Relaxed point defects in Mg2ZnTe3 (Cc)

Each is one defect in a periodic cell, named by the atoms that it adds and removes. Nearby atoms may have rearranged, and its site needn't be the most stable one. Unless it was free, the lattice is the bulk crystal's, which may come from another functional.

One interstitial P atom (Mg24PTe36Zn12, net moment 1 μB), relaxed in r2SCAN+rVV10 with the lattice free:
73
Lattice="-9.036 6.6829 -7.4028 -0.0445 -13.4118 0.0116 -5.1077 -13.4425 14.7642" pbc="T T T"
Mg -6.391 -1.208 -3.942
Mg -6.422 3.335 -3.78
Zn -6.463 -5.648 -3.729
Zn -10.246 1.022 -3.724
Mg -10.27 -7.868 -3.583
Te -3.958 -5.585 -2.855
Te -7.729 -3.483 -2.895
Te -7.725 1.035 -2.896
Te -3.849 -10.236 -2.84
Te -7.649 -7.784 -2.681
Te -4.336 -1.783 -1.815
Mg -7.702 -12.342 -0.086
Mg -3.864 -10.142 -0.053
Mg -7.657 -3.413 -0.082
Mg -11.564 -10.136 -0.006
Zn -7.688 -7.811 -0.014
Mg -11.568 -5.606 -0.021
Mg -3.865 -5.554 -0.045
Zn -11.536 -1.095 -0.038
Zn -3.736 -1.1 0.629
Te -8.921 -10.002 0.839
Te -5.181 -7.848 0.825
Te -9.031 -1.158 0.817
Te -1.263 -9.938 0.858
Te -8.945 -5.692 0.959
Te -1.269 -5.662 0.994
Te -1.187 -1.117 1.036
Te -5.147 -12.347 1.113
Te -5.129 -3.359 1.154
Mg -9.028 -14.561 3.622
Mg -9.011 -10.05 3.624
Mg -1.315 -10.045 3.647
Mg -5.087 -7.824 3.604
Zn -8.999 -5.67 3.63
Zn -5.168 -12.315 3.772
Mg -5.171 -16.806 3.912
Te -10.265 -16.898 4.504
Te -10.409 -12.302 4.489
Te -6.38 -10.105 4.515
Te -2.489 -16.903 4.62
Te -2.655 -12.295 4.597
Te -10.273 -7.773 4.64
Te -6.525 -5.67 4.594
Te -6.43 -14.45 4.686
Te -2.509 -7.743 4.687
Mg -14.162 -19.011 7.337
Mg -10.296 -16.842 7.287
Zn -6.411 -14.455 7.342
Mg -10.257 -12.322 7.278
Mg -14.138 -10.168 7.322
Mg -6.341 -9.989 7.267
Zn -10.28 -7.815 7.314
Mg -6.435 -19.038 7.377
Te -11.713 -14.575 8.053
Te -7.653 -16.666 8.156
Te -3.912 -14.549 8.244
Te -7.603 -12.263 8.173
Te -11.502 -10.003 8.196
Te -3.75 -9.942 8.249
Te -7.797 -7.842 8.243
Te -11.551 -19.112 8.348
Te -3.826 -19.089 8.38
P -8.907 -14.235 10.799
Mg -7.781 -16.705 10.938
Zn -7.595 -12.325 10.867
Mg -3.868 -23.441 11.046
Mg -7.772 -21.319 11.034
Mg -3.846 -14.566 11.032
Zn -3.894 -19.028 11.052
Te -5.165 -16.853 11.932
Te -5.185 -12.303 11.929
Te -5.16 -21.16 12.008
Zn -5.178 -21.203 14.666
